Relaxed surfaces of IrSn (P63/mmc)

Miller indices refer to the conventional cell with roughly a = 4.0 Å, c = 5.6 Å. A slab's termination, or an adsorbate's site, needn't be the most stable one. Unless it was free, the lattice is the bulk crystal's, which may come from another functional.

A (10-10) slab (6 Ir and 6 Sn atoms), relaxed in r2SCAN:
12
Lattice="3.9894 0 0 0 5.6341 0 0 0 23.5332" pbc="T T F"
Sn 0 4.226 7.47
Ir 1.995 0.072 8.294
Ir 1.995 2.745 8.294
Sn 0 1.409 9.488
Sn 1.995 4.226 10.543
Ir 0 0 11.767
Ir 0 2.817 11.767
Sn 1.995 1.409 12.99
Sn 0 4.226 14.045
Ir 1.995 2.889 15.239
Ir 1.995 5.562 15.239
Sn 0 1.409 16.063

A (10-10) slab with H added as an adsorbate (1 H, 12 Ir and 12 Sn atoms), relaxed in r2SCAN with the first 16 atoms held:
25
Lattice="3.9894 5.6341 0 -3.9894 5.6341 0 0 0 23.5332" pbc="T T F"
Sn 0 4.226 6.22
Sn 0 9.86 6.22
Ir -1.995 5.706 7.044
Ir 1.995 5.706 7.044
Ir -1.995 8.379 7.044
Ir 1.995 8.379 7.044
Sn 0 1.409 8.238
Sn 0 7.043 8.238
Sn -1.995 4.226 9.293
Sn 1.995 4.226 9.293
Ir 0 0 10.517
Ir 0 2.817 10.517
Ir 0 5.634 10.517
Ir 0 8.451 10.517
Sn -1.995 7.043 11.74
Sn 1.995 7.043 11.74
Sn -0.016 4.226 12.807
Sn 0.017 9.86 12.808
Ir 1.994 2.868 13.957
Ir 1.994 5.583 13.957
Ir -1.993 2.851 14.079
Ir -1.994 5.6 14.078
Sn 0 1.407 14.903
Sn 0 7.045 14.903
H -1.989 4.226 15.17

A (10-10) slab with CO added as an adsorbate (1 C, 12 Ir, 1 O and 12 Sn atoms), relaxed in r2SCAN with the first 16 atoms held:
26
Lattice="3.9894 5.6341 0 -3.9894 5.6341 0 0 0 23.5332" pbc="T T F"
Sn 0 4.226 6.22
Sn 0 9.86 6.22
Ir -1.995 5.706 7.044
Ir 1.995 5.706 7.044
Ir -1.995 8.379 7.044
Ir 1.995 8.379 7.044
Sn 0 1.409 8.238
Sn 0 7.043 8.238
Sn -1.995 4.226 9.293
Sn 1.995 4.226 9.293
Ir 0 0 10.517
Ir 0 2.817 10.517
Ir 0 5.634 10.517
Ir 0 8.451 10.517
Sn -1.995 7.043 11.74
Sn 1.995 7.043 11.74
Sn -0.008 4.225 12.809
Sn 0.016 9.859 12.809
Ir 1.999 2.844 13.962
Ir 1.999 5.605 13.958
Ir -1.99 2.865 14.205
Ir -1.99 5.585 14.204
Sn 0.004 1.406 14.973
Sn 0.005 7.042 14.973
C -1.989 4.226 15.676
O -1.99 4.227 16.852

A (10-10) slab (12 Ir and 12 Sn atoms), relaxed in HSE06+D4 with the first 16 atoms held:
24
Lattice="3.9894 5.6341 0 -3.9894 5.6341 0 0 0 23.5332" pbc="T T F"
Sn 0 4.226 6.22
Sn 0 9.86 6.22
Ir -1.995 5.706 7.044
Ir 1.995 5.706 7.044
Ir -1.995 8.379 7.044
Ir 1.995 8.379 7.044
Sn 0 1.409 8.238
Sn 0 7.043 8.238
Sn -1.995 4.226 9.293
Sn 1.995 4.226 9.293
Ir 0 0 10.517
Ir 0 2.817 10.517
Ir 0 5.634 10.517
Ir 0 8.451 10.517
Sn -1.995 7.043 11.74
Sn 1.995 7.043 11.74
Sn 0 4.226 12.762
Sn 0 9.86 12.762
Ir -1.995 2.885 13.938
Ir 1.995 2.885 13.938
Ir -1.995 5.566 13.938
Ir 1.995 5.566 13.938
Sn 0 1.409 14.692
Sn 0 7.043 14.692

A (10-10) slab with H added as an adsorbate (1 H, 12 Ir and 12 Sn atoms), relaxed in HSE06+D4 with the first 16 atoms held:
25
Lattice="3.9894 5.6341 0 -3.9894 5.6341 0 0 0 23.5332" pbc="T T F"
Sn 0 4.226 6.22
Sn 0 9.86 6.22
Ir -1.995 5.706 7.044
Ir 1.995 5.706 7.044
Ir -1.995 8.379 7.044
Ir 1.995 8.379 7.044
Sn 0 1.409 8.238
Sn 0 7.043 8.238
Sn -1.995 4.226 9.293
Sn 1.995 4.226 9.293
Ir 0 0 10.517
Ir 0 2.817 10.517
Ir 0 5.634 10.517
Ir 0 8.451 10.517
Sn -1.995 7.043 11.74
Sn 1.995 7.043 11.74
Sn -0.019 4.226 12.766
Sn 0.019 9.86 12.767
Ir 1.994 2.871 13.909
Ir 1.994 5.58 13.909
Ir -1.994 2.864 14.039
Ir -1.994 5.588 14.039
Sn 0 1.408 14.778
Sn 0 7.043 14.778
H -1.994 4.226 15.136

A (10-10) slab with CO added as an adsorbate (1 C, 12 Ir, 1 O and 12 Sn atoms), relaxed in HSE06+D4 with the first 16 atoms held:
26
Lattice="3.9894 5.6341 0 -3.9894 5.6341 0 0 0 23.5332" pbc="T T F"
Sn 0 4.226 6.22
Sn 0 9.86 6.22
Ir -1.995 5.706 7.044
Ir 1.995 5.706 7.044
Ir -1.995 8.379 7.044
Ir 1.995 8.379 7.044
Sn 0 1.409 8.238
Sn 0 7.043 8.238
Sn -1.995 4.226 9.293
Sn 1.995 4.226 9.293
Ir 0 0 10.517
Ir 0 2.817 10.517
Ir 0 5.634 10.517
Ir 0 8.451 10.517
Sn -1.995 7.043 11.74
Sn 1.995 7.043 11.74
Sn -0.016 4.226 12.776
Sn 0.016 9.86 12.775
Ir 1.995 2.846 13.906
Ir 1.995 5.605 13.906
Ir -1.995 2.875 14.151
Ir -1.995 5.576 14.151
Sn 0 1.409 14.838
Sn 0 7.042 14.838
C -1.996 4.226 15.633
O -1.998 4.226 16.801
